Relaxed structures from a DFT study of the ligand transfer F* + HI → I* + HF, which hands I to a top Zr atom (originally bonded to 6 F) on β-ZrF4(100)

They can include metastable forms and reference structures, such as a clean host or a free molecule. Learned potentials proposed many of the starting structures, and made any amorphous part.

A slab (F128HIZr32), relaxed in r2SCAN+rVV10 with the first 54 atoms held:
162
Lattice="12.5928 0 0 3.1541 12.1914 0 0 0 30" pbc="T T F"
F 8.293 0.229 6.014
F 3.203 1.425 6
F 3.574 6.325 6.014
F 11.076 7.521 6
F 10.513 4.226 6.604
F 6.764 6.041 6.618
F 5.794 10.322 6.604
F 14.638 12.137 6.618
F 1.495 4.386 6.896
F 9.369 10.482 6.896
F 5.878 0.895 7.079
F 13.751 6.991 7.079
F 4.005 3.724 7.285
F 11.879 9.819 7.285
Zr 4.113 1.719 7.613
Zr 2.83 5.574 7.57
Zr 11.987 7.815 7.613
Zr 10.704 11.67 7.57
F 10.845 2.102 8.087
F 6.126 8.197 8.088
F 8.74 5.354 8.188
F 4.021 11.45 8.188
F 11.486 5.972 8.32
F 6.767 12.068 8.32
F 4.787 5.819 8.4
F 12.66 11.915 8.4
Zr 11.532 0.152 8.48
Zr 10.416 4.125 8.471
Zr 6.812 6.248 8.48
Zr 5.697 10.221 8.471
F 7.436 0.999 9.049
F 2.662 2.151 9
F 2.717 7.094 9.049
F 10.536 8.247 9.001
F 0.376 1.393 9.327
F 5.309 2.244 9.284
F 8.855 3.015 9.265
F 12.305 3.808 9.312
F 6.688 4.335 9.289
F 8.249 7.488 9.327
F 13.182 8.34 9.285
F 4.135 9.111 9.265
F 7.586 9.904 9.312
F 14.561 10.431 9.289
F 2.225 4.56 9.396
F 10.1 10.656 9.396
F 10.72 0.757 10.428
Zr 7.088 2.545 10.386
Zr 1.327 2.974 10.4
F 10.132 5.055 10.414
F 6.001 6.853 10.428
Zr 2.369 8.641 10.386
Zr 9.201 9.069 10.4
F 5.413 11.15 10.414
F 6.208 0.959 11.45
F 1.832 1.195 11.449
F 14.084 7.047 11.438
F 9.704 7.287 11.449
F 8.641 1.645 11.489
F 3.093 3.345 11.498
F 8.029 4.055 11.46
F 13.397 4.641 11.545
F 3.921 7.739 11.487
F 10.966 9.431 11.488
F 3.31 10.152 11.459
F 8.664 10.742 11.534
F 12.281 2.462 11.567
F 5.622 3.474 11.559
F 7.561 8.556 11.562
F 13.499 9.573 11.554
Zr 9.381 5.389 12.343
Zr 4.661 11.488 12.346
F 12.211 0.099 12.364
Zr 10.609 1.464 12.368
F 10.29 3.486 12.393
F 7.493 6.194 12.366
Zr 5.886 7.562 12.367
F 5.572 9.586 12.386
F 12.963 11.781 12.743
F 5.094 5.684 12.757
F 11.389 5.682 12.772
F 6.665 11.784 12.778
F 2.693 5.184 13.145
F 12.477 7.883 13.143
F 10.559 11.266 13.106
F 4.611 1.788 13.175
Zr 4.301 3.817 13.179
Zr 13.404 5.992 13.157
Zr 12.174 9.912 13.166
Zr 8.679 12.077 13.157
F 1.496 0.661 13.97
F 6.91 1.232 13.991
F 9.291 1.78 13.974
F 2.655 2.851 14.041
F 13.074 4.054 14.044
F 8.614 4.331 14.022
F 9.382 6.746 13.964
F 2.183 7.37 13.962
F 4.577 7.89 13.974
F 10.54 8.928 14.047
F 8.37 10.138 14.029
F 3.895 10.433 14.017
F 11.801 1.855 14.095
F 6.232 3.641 14.068
F 7.087 7.967 14.074
F 14.085 9.752 14.076
F 4.857 0.168 15.103
Zr 0.973 2.321 15.147
Zr 7.818 2.714 15.118
F 4.185 4.604 15.118
F 12.744 6.299 15.096
Zr 8.851 8.401 15.131
Zr 3.099 8.829 15.128
F 12.015 10.719 15.088
F 9.617 3.183 16.076
F 4.881 9.269 16.107
F 8.256 0.965 16.242
F 2.64 1.487 16.204
F 6.054 2.203 16.196
F 8.063 6.766 16.202
F 3.509 7.03 16.189
F 10.473 7.542 16.232
F 13.938 8.312 16.222
F 9.756 9.978 16.249
F 0.284 0.684 16.29
F 1.89 3.915 16.25
F 12.182 3.045 16.492
F 7.407 4.214 16.537
F 7.446 9.152 16.47
F 15.263 10.351 16.495
Zr 4.501 1.112 17.037
Zr 12.372 7.218 17.041
Zr 11.223 11.222 17.041
Zr 3.349 5.136 17.058
F 11.481 5.346 17.113
F 5.408 5.708 17.229
F 6.706 11.47 17.192
F 13.274 11.664 17.159
F 11.956 9.276 17.346
F 4.111 3.198 17.354
F 14.093 6.069 17.435
F 9.369 12.14 17.391
Zr 10.635 3.579 17.903
Zr 7.328 5.742 17.916
Zr 5.986 9.56 17.941
Zr 15.174 11.858 17.929
F 11.171 1.514 18.213
F 9.289 5.321 18.206
F 4.44 11.01 18.2
F 7.065 7.664 18.47
F 9.013 2.864 18.636
F 4.588 8.409 18.556
F 4.41 1.126 18.923
F 3.447 5.182 18.931
F 12.15 7.185 18.906
F 11.326 11.314 18.912
F 11.736 3.841 19.433
F 6.855 4.938 19.542
F 14.598 10.975 19.484
F 6.738 10.186 19.564
I 1.19 1.529 19.929
H 2.395 0.456 20.096

A slab (F128HIZr32), relaxed in r2SCAN+rVV10 with the first 54 atoms held:
162
Lattice="12.5928 0 0 3.1541 12.1914 0 0 0 30" pbc="T T F"
F 8.293 0.229 6.014
F 3.203 1.425 6
F 3.574 6.325 6.014
F 11.076 7.521 6
F 10.513 4.226 6.604
F 6.764 6.041 6.618
F 5.794 10.322 6.604
F 14.638 12.137 6.618
F 1.495 4.386 6.896
F 9.369 10.482 6.896
F 5.878 0.895 7.079
F 13.751 6.991 7.079
F 4.005 3.724 7.285
F 11.879 9.819 7.285
Zr 4.113 1.719 7.613
Zr 2.83 5.574 7.57
Zr 11.987 7.815 7.613
Zr 10.704 11.67 7.57
F 10.845 2.102 8.087
F 6.126 8.197 8.088
F 8.74 5.354 8.188
F 4.021 11.45 8.188
F 11.486 5.972 8.32
F 6.767 12.068 8.32
F 4.787 5.819 8.4
F 12.66 11.915 8.4
Zr 11.532 0.152 8.48
Zr 10.416 4.125 8.471
Zr 6.812 6.248 8.48
Zr 5.697 10.221 8.471
F 7.436 0.999 9.049
F 2.662 2.151 9
F 2.717 7.094 9.049
F 10.536 8.247 9.001
F 0.376 1.393 9.327
F 5.309 2.244 9.284
F 8.855 3.015 9.265
F 12.305 3.808 9.312
F 6.688 4.335 9.289
F 8.249 7.488 9.327
F 13.182 8.34 9.285
F 4.135 9.111 9.265
F 7.586 9.904 9.312
F 14.561 10.431 9.289
F 2.225 4.56 9.396
F 10.1 10.656 9.396
F 10.72 0.757 10.428
Zr 7.088 2.545 10.386
Zr 1.327 2.974 10.4
F 10.132 5.055 10.414
F 6.001 6.853 10.428
Zr 2.369 8.641 10.386
Zr 9.201 9.069 10.4
F 5.413 11.15 10.414
F 14.088 7.045 11.438
F 9.704 7.288 11.448
F 6.206 0.959 11.451
F 1.832 1.194 11.45
F 8.64 1.645 11.488
F 3.095 3.344 11.495
F 8.028 4.056 11.458
F 13.398 4.639 11.548
F 3.922 7.741 11.487
F 10.964 9.432 11.492
F 3.31 10.153 11.459
F 8.664 10.744 11.532
F 12.281 2.461 11.567
F 5.621 3.473 11.559
F 7.561 8.557 11.562
F 13.5 9.574 11.553
Zr 9.382 5.39 12.342
Zr 4.66 11.487 12.346
F 12.21 0.099 12.367
Zr 10.609 1.464 12.367
F 10.289 3.486 12.392
F 7.494 6.196 12.365
Zr 5.886 7.562 12.368
F 5.572 9.587 12.388
F 12.962 11.781 12.74
F 5.095 5.684 12.758
F 11.389 5.681 12.771
F 6.665 11.783 12.779
F 2.694 5.185 13.143
F 12.479 7.882 13.132
F 10.559 11.262 13.111
F 4.61 1.787 13.183
Zr 4.299 3.816 13.177
Zr 13.403 5.993 13.158
Zr 12.176 9.912 13.168
Zr 8.679 12.075 13.157
F 1.495 0.658 13.972
F 6.912 1.233 13.983
F 9.293 1.781 13.973
F 2.646 2.852 14.032
F 8.609 4.335 14.015
F 9.385 6.75 13.963
F 2.18 7.368 13.969
F 4.574 7.89 13.974
F 8.376 10.127 14.022
F 3.893 10.432 14.018
F 11.803 1.859 14.097
F 6.231 3.643 14.063
F 13.072 4.06 14.054
F 7.086 7.965 14.075
F 10.557 8.925 14.064
F 14.084 9.75 14.079
F 4.865 0.153 15.103
Zr 0.975 2.319 15.147
Zr 7.814 2.715 15.11
F 4.181 4.597 15.118
F 12.732 6.308 15.094
Zr 8.853 8.4 15.134
Zr 3.101 8.829 15.134
F 12.025 10.733 15.087
F 9.621 3.208 16.055
F 4.881 9.267 16.109
F 8.261 0.977 16.239
F 2.647 1.484 16.195
F 6.05 2.201 16.185
F 8.058 6.762 16.196
F 3.509 7.027 16.189
F 10.465 7.539 16.248
F 13.942 8.311 16.228
F 9.763 9.981 16.247
F 0.286 0.686 16.294
F 1.889 3.907 16.253
F 12.179 3.043 16.501
F 7.398 4.213 16.526
F 7.451 9.153 16.47
F 15.265 10.354 16.505
Zr 4.505 1.108 17.041
Zr 12.371 7.219 17.042
Zr 11.232 11.228 17.038
Zr 3.348 5.133 17.057
F 11.484 5.342 17.124
F 5.402 5.705 17.226
F 6.702 11.471 17.203
F 13.285 11.691 17.162
F 11.963 9.281 17.339
F 4.11 3.196 17.357
F 14.09 6.064 17.429
F 9.38 12.141 17.384
Zr 10.619 3.57 17.887
Zr 7.322 5.737 17.91
Zr 5.995 9.552 17.947
Zr 15.184 11.863 17.94
F 11.194 1.532 18.245
F 9.28 5.302 18.197
F 4.441 10.989 18.217
F 7.077 7.655 18.467
F 8.989 2.833 18.578
F 4.602 8.388 18.555
F 4.447 1.125 18.922
F 3.435 5.178 18.931
F 12.159 7.19 18.908
F 11.34 11.317 18.908
F 11.623 3.913 19.489
F 6.844 4.933 19.535
F 14.588 10.995 19.495
F 6.774 10.148 19.561
I 1.353 1.423 19.877
H 12.888 2.652 20.059

A slab (F127IZr32), relaxed in r2SCAN+rVV10 with the first 54 atoms held:
160
Lattice="12.5928 0 0 3.1541 12.1914 0 0 0 30" pbc="T T F"
F 8.293 0.229 6.014
F 3.203 1.425 6
F 3.574 6.325 6.014
F 11.076 7.521 6
F 10.513 4.226 6.604
F 6.764 6.041 6.618
F 5.794 10.322 6.604
F 14.638 12.137 6.618
F 1.495 4.386 6.896
F 9.369 10.482 6.896
F 5.878 0.895 7.079
F 13.751 6.991 7.079
F 4.005 3.724 7.285
F 11.879 9.819 7.285
Zr 4.113 1.719 7.613
Zr 2.83 5.574 7.57
Zr 11.987 7.815 7.613
Zr 10.704 11.67 7.57
F 10.845 2.102 8.087
F 6.126 8.197 8.088
F 8.74 5.354 8.188
F 4.021 11.45 8.188
F 11.486 5.972 8.32
F 6.767 12.068 8.32
F 4.787 5.819 8.4
F 12.66 11.915 8.4
Zr 11.532 0.152 8.48
Zr 10.416 4.125 8.471
Zr 6.812 6.248 8.48
Zr 5.697 10.221 8.471
F 7.436 0.999 9.049
F 2.662 2.151 9
F 2.717 7.094 9.049
F 10.536 8.247 9.001
F 0.376 1.393 9.327
F 5.309 2.244 9.284
F 8.855 3.015 9.265
F 12.305 3.808 9.312
F 6.688 4.335 9.289
F 8.249 7.488 9.327
F 13.182 8.34 9.285
F 4.135 9.111 9.265
F 7.586 9.904 9.312
F 14.561 10.431 9.289
F 2.225 4.56 9.396
F 10.1 10.656 9.396
F 10.72 0.757 10.428
Zr 7.088 2.545 10.386
Zr 1.327 2.974 10.4
F 10.132 5.055 10.414
F 6.001 6.853 10.428
Zr 2.369 8.641 10.386
Zr 9.201 9.069 10.4
F 5.413 11.15 10.414
F 6.208 0.953 11.437
F 1.831 1.192 11.448
F 14.083 7.049 11.441
F 9.705 7.287 11.447
F 8.64 1.645 11.491
F 3.088 3.341 11.502
F 8.029 4.055 11.461
F 13.391 4.644 11.539
F 3.922 7.741 11.49
F 10.963 9.435 11.499
F 3.311 10.152 11.459
F 8.67 10.74 11.536
F 12.281 2.461 11.564
F 5.623 3.476 11.556
F 7.562 8.555 11.565
F 13.496 9.572 11.555
Zr 9.382 5.39 12.343
Zr 4.662 11.486 12.344
F 12.213 0.098 12.364
Zr 10.608 1.465 12.367
F 10.29 3.487 12.387
F 7.492 6.193 12.365
Zr 5.887 7.56 12.367
F 5.572 9.583 12.389
F 5.087 5.687 12.747
F 12.963 11.783 12.746
F 11.388 5.682 12.774
F 6.668 11.78 12.771
F 2.687 5.173 13.136
F 10.562 11.27 13.128
F 4.607 1.79 13.152
Zr 4.302 3.817 13.179
Zr 13.401 5.987 13.157
F 12.48 7.883 13.154
Zr 12.177 9.914 13.175
Zr 8.683 12.084 13.152
F 1.506 0.659 13.968
F 6.912 1.263 13.955
F 9.303 1.793 13.983
F 13.085 4.036 14.034
F 8.618 4.339 14.022
F 9.384 6.758 13.961
F 2.191 7.358 13.959
F 4.583 7.887 13.983
F 8.367 10.134 14.028
F 3.895 10.431 14.019
F 11.805 1.857 14.084
F 2.674 2.84 14.07
F 6.224 3.657 14.067
F 7.087 7.952 14.082
F 10.549 8.94 14.063
F 14.093 9.75 14.069
F 4.867 0.184 15.087
Zr 0.972 2.307 15.141
Zr 7.818 2.725 15.12
F 4.17 4.629 15.109
F 12.742 6.277 15.096
Zr 8.85 8.406 15.133
Zr 3.098 8.82 15.122
F 12.041 10.731 15.103
F 9.579 3.198 16.127
F 4.858 9.288 16.124
F 0.222 0.659 16.244
F 8.222 0.955 16.207
F 2.597 1.47 16.242
F 6.045 2.202 16.185
F 8.112 6.757 16.232
F 3.502 7.045 16.208
F 10.481 7.571 16.234
F 13.924 8.295 16.195
F 1.871 3.904 16.258
F 9.743 10.002 16.251
F 12.154 3.038 16.474
F 7.354 4.224 16.517
F 7.437 9.127 16.465
F 15.221 10.327 16.508
Zr 4.489 1.12 17.038
Zr 12.366 7.217 17.045
Zr 11.208 11.236 17.043
Zr 3.336 5.138 17.051
F 11.446 5.362 17.136
F 6.744 11.45 17.115
F 5.393 5.717 17.206
F 13.263 11.816 17.208
F 4.106 3.209 17.333
F 11.979 9.308 17.326
F 14.079 6.062 17.435
F 9.359 12.163 17.419
Zr 7.304 5.736 17.907
Zr 6.001 9.622 17.943
Zr 15.171 11.817 17.92
Zr 10.714 3.522 17.953
F 9.216 5.12 18.236
F 4.51 11.228 18.174
F 11.678 1.543 18.436
F 6.973 7.652 18.444
F 9.238 2.515 18.628
F 4.532 8.61 18.622
F 4.287 1.124 18.902
F 3.457 5.208 18.919
F 12.162 7.234 18.91
F 11.29 11.295 18.914
F 11.624 4.048 19.514
F 6.791 4.931 19.522
F 6.894 10.162 19.51
I 14.463 10.598 20.221
